Relaxed crystal structures

Au2InAlO4 (P-3m1), relaxed in r2SCAN:
{"group": "P-3m1", "cell": {"a": 3.094, "c": 12.412}, "sites": [["Au", "2d", "1/3", "2/3", 0.2605], ["In", "1a", 0, 0, 0], ["Al", "1b", 0, 0, 0.5], ["O", "2d", "1/3", "2/3", 0.0934], ["O", "2d", "1/3", "2/3", 0.4283]]}
